Relaxed crystal structures

HfSi (I41/amd), relaxed in r2SCAN:
{"group": "I4_1/amd", "origin": 2, "cell": {"a": 3.71, "c": 19.622}, "sites": [["Hf", "8e", 0, 0.25, 0.0732], ["Si", "8e", 0, 0.25, 0.2107]]}

ThSi (I41/amd), relaxed in revTPSS:
{"group": "I4_1/amd", "origin": 2, "cell": {"a": 4.182, "c": 21.804}, "sites": [["Th", "8e", 0, 0.25, 0.0708], ["Si", "8e", 0, 0.25, 0.2135]]}

ThGa (I41/amd), relaxed in revTPSS:
{"group": "I4_1/amd", "origin": 2, "cell": {"a": 4.212, "c": 22.475}, "sites": [["Th", "8e", 0, 0.25, 0.0728], ["Ga", "8e", 0, 0.25, 0.2147]]}

CeSi (I41/amd), relaxed in r2SCAN:
{"group": "I4_1/amd", "origin": 2, "cell": {"a": 4.155, "c": 22.578}, "sites": [["Ce", "8e", 0, 0.25, 0.0724], ["Si", "8e", 0, 0.25, 0.2188]]}

LaSi (I41/amd), relaxed in revTPSS:
{"group": "I4_1/amd", "origin": 2, "cell": {"a": 4.201, "c": 22.809}, "sites": [["La", "8e", 0, 0.25, 0.0716], ["Si", "8e", 0, 0.25, 0.2184]]}

PrSi (I41/amd), relaxed in revTPSS:
{"group": "I4_1/amd", "origin": 2, "cell": {"a": 4.159, "c": 22.333}, "sites": [["Pr", "8e", 0, 0.25, 0.0712], ["Si", "8e", 0, 0.25, 0.2166]]}

CeSi (Cmcm), relaxed in r2SCAN:
{"group": "Cmcm", "cell": {"a": 4.494, "b": 13.187, "c": 6.545}, "sites": [["Ce", "4c", 0, 0.0523, 0.25], ["Ce", "4c", 0, 0.7757, 0.25], ["Si", "8f", 0, 0.4077, 0.0622]]}
